Relaxed point defects in Sb4Se3S3 (Pmc21)

Each is one defect in a periodic cell, named by the atoms that it adds and removes. Nearby atoms may have rearranged, and its site needn't be the most stable one. Unless it was free, the lattice is the bulk crystal's, which may come from another functional.

One interstitial S atom (S19Sb24Se18, charge -2), relaxed in r2SCAN+rVV10:
61
Lattice="0 11.4071 0 0 0 11.6107 11.7391 0 0" pbc="T T T"
Sb 11.693 1.493 0.168
Se 0.049 6.923 0.151
Se 3.869 6.978 0.294
Se 7.93 6.963 0.282
S 2.423 2.234 0.936
S 5.923 2.134 1.026
S 9.346 2.215 1.041
S 0.018 3.812 1.107
Sb 1.994 9.061 1.322
Sb 9.855 9.051 1.337
Sb 5.876 8.78 1.355
Se 3.994 10.749 2.031
Se 7.808 10.684 2.087
Se 0.03 10.929 2.165
S 5.845 5.069 3.099
S 1.973 5.12 3.223
S 9.768 5.119 3.203
Sb 3.913 3.333 3.747
Sb 7.804 3.331 3.757
Sb 0.002 3.478 3.773
S 3.921 7.832 4.048
S 7.837 7.828 4.044
S 0.023 7.821 4.115
Se 1.948 1.347 4.787
Se 5.856 1.376 4.764
Se 9.732 1.364 4.782
Sb 5.872 6.613 5.142
Sb 9.771 6.605 5.247
Sb 1.965 6.622 5.272
Sb 3.886 10.409 5.679
Sb 7.773 10.4 5.722
Sb 11.692 10.415 5.695
Se 3.9 4.298 6.171
Se 7.799 4.325 6.159
Se 11.716 4.41 6.281
S 5.807 9.136 6.828
S 1.917 9.213 6.816
S 9.718 9.183 6.827
Sb 9.718 2.348 7.193
Sb 1.88 2.367 7.182
Sb 5.791 2.36 7.235
Se 3.889 0.493 7.885
Se 7.785 0.49 7.92
Se 11.696 0.52 7.915
S 2.009 6.275 8.77
S 5.88 6.273 8.814
S 9.809 6.285 8.764
Sb 0.079 7.965 9.39
Sb 3.891 7.97 9.473
Sb 7.888 8.029 9.503
S 0 3.514 9.596
S 4.091 3.334 9.66
S 7.804 3.427 9.659
Se 1.942 9.964 10.506
Se 9.849 9.966 10.525
Se 5.904 9.781 10.566
Sb 5.896 4.648 10.747
Sb 9.778 4.757 10.832
Sb 1.857 4.636 10.937
Sb 4.108 0.957 11.382
Sb 7.735 0.858 11.492

One interstitial S atom (S19Sb24Se18), loosely relaxed in r2SCAN+rVV10:
61
Lattice="0 11.4071 0 0 0 11.6107 11.7391 0 0" pbc="T T T"
Se 11.708 7.16 0.136
Se 7.809 7.085 0.232
Se 3.914 7.066 0.261
S 5.895 2.32 1.029
S 9.803 2.282 1.006
S 1.987 2.313 1.069
Sb 9.786 9.117 1.195
Sb 1.972 9.098 1.28
Sb 5.882 9.062 1.343
Se 7.808 10.91 2.105
Se 11.737 10.882 2.097
Se 3.905 10.882 2.157
S 9.653 4.873 3.059
S 5.959 5.001 3.142
S 2.064 5.093 3.211
S 11.228 7.315 3.231
Sb 7.815 3.18 3.704
Sb 4.003 3.328 3.745
Sb 0.108 3.316 3.768
S 7.808 7.849 3.933
S 4.137 7.791 4.069
S 0.916 8.402 4.182
Se 9.875 1.335 4.839
Se 2.003 1.422 4.837
Se 5.862 1.306 4.865
Sb 9.67 6.5 4.998
Sb 6.022 6.602 5.155
Sb 2.298 6.567 5.281
Sb 7.877 10.423 5.72
Sb 3.962 10.409 5.822
Sb 0.067 10.568 5.85
Se 7.878 4.195 6.109
Se 0.039 4.358 6.14
Se 4.022 4.283 6.172
S 9.864 9.118 6.679
S 5.93 9.163 6.869
S 2.057 9.195 6.969
Sb 9.828 2.418 7.225
Sb 5.937 2.34 7.264
Sb 2.009 2.428 7.26
Se 7.907 0.509 7.924
Se 3.949 0.562 7.98
Se 0.066 0.6 8.058
S 1.941 6.367 8.802
S 5.851 6.358 8.787
S 9.757 6.373 8.755
Sb 7.75 8.104 9.439
Sb 11.682 8.139 9.353
Sb 3.845 8.12 9.479
S 3.861 3.572 9.799
S 7.803 3.569 9.758
S 11.72 3.575 9.782
Se 9.769 10.143 10.398
Se 5.86 10.049 10.545
Se 1.965 10.091 10.476
Sb 5.848 4.872 10.83
Sb 9.757 4.88 10.805
Sb 1.927 4.877 10.852
Sb 0.023 1.083 11.543
Sb 7.833 1.066 11.54
Sb 3.922 1.085 11.592

One interstitial S atom (S19Sb24Se18, charge +2), loosely relaxed in r2SCAN+rVV10:
61
Lattice="0 11.4071 0 0 0 11.6107 11.7391 0 0" pbc="T T T"
Se 3.913 7.11 0.192
Se 7.854 7.115 0.213
S 2.022 2.376 1.017
S 5.927 2.351 1.032
S 9.825 2.393 1.005
Sb 9.786 9.149 1.156
Sb 1.956 9.103 1.251
Sb 5.886 9.069 1.302
Se 0.008 10.925 2.089
Se 3.906 10.892 2.062
Se 7.853 10.91 2.068
S 11.104 6.694 2.668
S 2.013 5.045 3.142
S 5.811 5.078 3.113
S 9.916 5.146 3.314
Sb 3.899 3.371 3.663
Sb 0.045 3.217 3.789
Sb 7.573 3.318 3.783
S 3.976 7.843 3.977
S 7.871 7.747 4.133
S 0.09 7.745 4.273
Se 5.925 1.433 4.713
Se 1.968 1.309 4.821
Se 9.787 1.405 4.79
Sb 2.159 6.431 5.237
Sb 5.852 6.655 5.199
Sb 3.905 10.242 5.561
Sb 7.773 10.277 5.619
Sb 11.722 10.706 5.626
Sb 9.604 6.599 5.663
Se 3.947 4.213 6.141
Se 0.063 4.27 6.183
Se 7.834 4.408 6.15
S 1.913 9.185 6.614
S 5.832 9.088 6.797
S 9.703 9.173 6.763
Sb 2.029 2.384 7.233
Sb 9.777 2.356 7.232
Sb 5.854 2.195 7.256
Se 3.965 0.43 7.835
Se 7.841 0.44 7.849
Se 0.004 0.532 7.915
S 1.98 6.419 8.671
S 9.783 6.429 8.696
S 5.877 6.401 8.75
Sb 0.015 8.264 9.217
Sb 3.927 8.13 9.4
Sb 7.806 8.181 9.438
S 3.915 3.59 9.726
S 7.82 3.574 9.713
S 11.731 3.563 9.69
Se 9.799 10.16 10.366
Se 1.974 10.11 10.461
Se 5.881 10.074 10.517
Sb 9.788 4.838 10.737
Sb 1.948 4.932 10.722
Sb 5.872 4.904 10.781
Sb 3.948 1.144 11.532
Sb 7.861 1.138 11.527
Se 0.023 7.225 11.542
Sb 0.042 1.156 11.557

One interstitial S atom (S19Sb24Se18, charge +4), loosely relaxed in r2SCAN+rVV10:
61
Lattice="0 11.4071 0 0 0 11.6107 11.7391 0 0" pbc="T T T"
Sb 0.05 1.015 0.073
Se 3.888 6.837 0.16
Se 7.925 6.838 0.169
Se 0.052 7.027 0.22
S 5.962 2.268 1.031
S 2.055 2.213 1.114
S 9.785 2.23 1.129
Sb 1.974 8.958 1.239
Sb 9.822 8.926 1.313
Sb 5.906 9.085 1.408
Se 3.966 10.805 2.114
Se 7.847 10.791 2.128
Se 11.731 10.72 2.164
S 1.981 4.976 3.03
S 5.912 5.101 3.01
S 9.788 5.177 3.072
Sb 4.015 3.27 3.603
Sb 7.806 3.526 3.558
Sb 0.07 3.283 3.687
S 3.946 7.769 3.938
S 0.142 7.716 3.957
S 7.839 7.897 4.039
S 1.03 9.426 4.639
Se 5.884 1.357 4.746
Se 1.9 1.431 4.817
Se 9.812 1.277 4.867
Sb 2.187 6.279 5.147
Sb 5.871 6.74 5.116
Sb 9.625 6.447 5.226
Sb 7.771 10.354 5.635
Sb 3.989 10.455 5.618
Se 4.008 4.359 5.999
Se 7.77 4.401 6.05
Se 11.718 4.38 6.064
Sb 11.401 11.022 6.225
S 1.896 9.123 6.582
S 5.809 9.156 6.789
S 9.759 9.251 6.759
Sb 5.816 2.153 7.236
Sb 2.046 2.636 7.16
Sb 9.536 2.592 7.193
Se 3.8 0.488 7.876
Se 7.799 0.506 7.915
Se 0.019 1.219 8.487
S 1.95 6.271 8.678
S 5.894 6.288 8.73
S 9.862 6.289 8.709
Sb 4.014 8.005 9.415
Sb 7.876 8.032 9.447
Sb 0.043 8.052 9.44
S 3.936 3.458 9.746
S 7.874 3.476 9.736
S 0.001 3.236 9.753
Se 5.903 9.844 10.525
Se 9.799 9.946 10.531
Se 2.016 10.013 10.494
Sb 2.079 4.866 10.721
Sb 9.732 4.851 10.747
Sb 5.897 4.782 10.78
Sb 3.967 1.034 11.568
Sb 7.904 1.024 11.576

One interstitial S atom (S19Sb24Se18, charge -1, atomic moments summing to 0.6 μB), relaxed in r2SCAN+rVV10:
61
Lattice="0 11.4071 0 0 0 11.6107 11.7391 0 0" pbc="T T T"
Se 0.007 7.387 0.169
Se 3.876 7.093 0.325
Se 7.88 7.103 0.33
S 9.753 2.25 0.902
S 2.043 2.293 0.896
S 5.9 2.288 1.022
S 0.008 4.909 1.042
Sb 5.881 8.977 1.339
Sb 2.025 9.082 1.384
Sb 9.741 9.089 1.385
Se 3.951 10.912 2.123
Se 7.799 10.91 2.136
Se 0.017 10.948 2.158
S 5.866 5.114 3.098
S 2.106 5.102 3.219
S 9.642 5.102 3.199
Sb 0.005 3.501 3.627
Sb 7.787 3.355 3.745
Sb 3.959 3.359 3.756
S 0.024 7.779 4.036
S 3.933 7.896 4.025
S 7.848 7.889 4.019
Se 1.939 1.422 4.729
Se 9.788 1.432 4.718
Se 5.876 1.313 4.804
Sb 5.886 6.665 5.111
Sb 9.766 6.646 5.229
Sb 1.995 6.653 5.241
Sb 11.702 10.395 5.675
Sb 3.906 10.453 5.668
Sb 7.777 10.452 5.672
Se 11.733 4.394 6.1
Se 3.951 4.305 6.176
Se 7.772 4.316 6.163
S 1.901 9.203 6.787
S 5.831 9.202 6.795
S 9.749 9.178 6.784
Sb 1.936 2.384 7.138
Sb 9.752 2.389 7.131
Sb 5.846 2.335 7.257
Se 11.72 0.537 7.842
Se 3.853 0.509 7.899
Se 7.867 0.503 7.891
S 5.875 6.329 8.825
S 9.82 6.327 8.818
S 1.914 6.367 8.778
Sb 11.725 8.006 9.232
Sb 3.859 7.989 9.487
Sb 7.816 7.954 9.484
S 4.088 3.337 9.642
S 7.671 3.347 9.621
S 11.679 3.439 9.63
Se 5.881 9.995 10.56
Se 1.988 10.121 10.587
Se 9.78 10.165 10.61
Sb 5.878 4.562 10.811
Sb 1.873 4.462 10.952
Sb 9.795 4.488 10.965
Sb 11.724 0.81 11.474
Sb 7.774 0.939 11.48
Sb 4 0.989 11.478

One interstitial S atom (S19Sb24Se18, charge +1, atomic moments summing to 0.7 μB), loosely relaxed in r2SCAN+rVV10:
61
Lattice="0 11.4071 0 0 0 11.6107 11.7391 0 0" pbc="T T T"
Sb 0.006 0.911 0.06
Se 3.775 7.119 0.284
Se 7.735 7.068 0.275
Se 11.643 7.153 0.311
S 5.837 2.329 1.082
S 9.728 2.3 1.074
S 1.922 2.221 1.165
Sb 1.849 9.022 1.388
Sb 9.68 9.034 1.392
Sb 5.776 9.176 1.421
Se 7.735 10.923 2.118
Se 11.639 10.821 2.224
Se 3.861 10.902 2.157
S 2.082 5.063 3.037
S 6.005 5.09 3.038
S 9.889 5.065 3.033
Sb 0.172 3.328 3.631
Sb 7.981 3.333 3.638
Sb 4.084 3.321 3.681
S 0.127 7.816 3.96
S 4.039 7.837 3.999
S 7.964 7.872 3.989
Se 9.891 1.287 4.497
Se 2.088 1.349 4.63
Se 5.972 1.387 4.75
Sb 2.085 6.566 5.069
Sb 5.989 6.561 5.073
Sb 9.904 6.576 5.064
Sb 0.085 10.314 5.629
Sb 7.906 10.323 5.685
Sb 4.003 10.382 5.735
Se 0.091 4.269 6.08
Se 7.966 4.291 6.093
Se 4.044 4.354 6.073
S 2.017 9.135 6.796
S 5.954 9.14 6.842
S 9.854 9.137 6.795
Sb 9.907 2.264 6.907
Sb 2.092 2.319 7.048
Sb 5.988 2.36 7.157
Se 0.102 0.502 7.763
Se 4.023 0.514 7.915
Se 7.967 0.563 7.874
S 1.84 6.387 8.847
S 9.708 6.416 8.831
S 5.722 6.4 8.893
S 10.443 3.007 9.518
Sb 3.799 8.119 9.476
Sb 7.648 8.159 9.499
Sb 11.593 8.185 9.518
S 0.729 3.041 9.639
S 3.813 3.611 9.885
S 7.56 3.686 9.863
Se 5.775 10.037 10.566
Se 1.865 10.124 10.623
Se 9.675 10.069 10.595
Sb 1.945 5.004 10.923
Sb 9.468 5.013 10.882
Sb 5.689 4.898 10.999
Sb 3.862 1.121 11.598
Sb 7.807 1.147 11.561

One interstitial S atom (S19Sb24Se18, charge +3, atomic moments summing to 0.7 μB), loosely relaxed in r2SCAN+rVV10:
61
Lattice="0 11.4071 0 0 0 11.6107 11.7391 0 0" pbc="T T T"
Sb 0.127 0.67 0.282
Se 3.96 7.03 0.287
Se 0.066 7.08 0.335
Se 7.899 7.064 0.289
S 9.935 2.24 0.996
S 1.993 2.261 0.956
S 5.979 2.306 1
Sb 2.086 8.963 1.438
Sb 9.811 8.967 1.44
Sb 5.938 9.217 1.447
Se 3.968 10.938 2.149
Se 7.881 10.929 2.125
Se 0.079 10.701 2.48
S 1.952 5.124 3.005
S 5.82 5.13 2.996
S 9.737 5.109 2.988
Sb 3.864 3.342 3.637
Sb 11.683 3.341 3.595
Sb 7.725 3.368 3.572
S 11.709 7.833 4.037
S 3.886 7.941 3.975
S 7.809 7.917 3.953
Se 9.734 1.456 4.575
Se 5.836 1.42 4.73
Se 1.909 1.497 4.761
Sb 5.839 6.687 4.991
Sb 2.027 6.487 5.088
Sb 9.645 6.479 5.082
Sb 11.642 9.9 5.534
Sb 3.811 10.423 5.715
Sb 7.774 10.366 5.706
Se 3.924 4.413 6.03
Se 7.748 4.387 5.997
Se 11.702 4.42 5.981
S 5.778 9.213 6.805
Sb 9.632 2.523 6.904
S 9.671 9.093 6.881
S 1.859 9.169 6.898
Sb 2.019 2.602 7.105
Sb 5.843 2.285 7.184
Se 3.844 0.612 7.9
Se 7.837 0.581 7.86
Se 0.037 0.723 7.859
S 5.937 6.382 8.848
S 1.983 6.352 8.864
S 9.813 6.414 8.861
S 0.01 3.803 9.504
Sb 4.06 8.087 9.493
Sb 7.83 8.077 9.485
S 11.046 1.896 9.629
Sb 0.07 8.136 9.552
S 3.985 3.595 9.821
S 7.855 3.607 9.813
Se 5.897 10.02 10.566
Se 2.003 10.099 10.666
Se 9.899 10.101 10.681
Sb 5.927 4.749 10.943
Sb 9.677 5.024 10.94
Sb 2.177 5.004 10.952
Sb 3.979 1.065 11.52
Sb 7.962 1.095 11.507
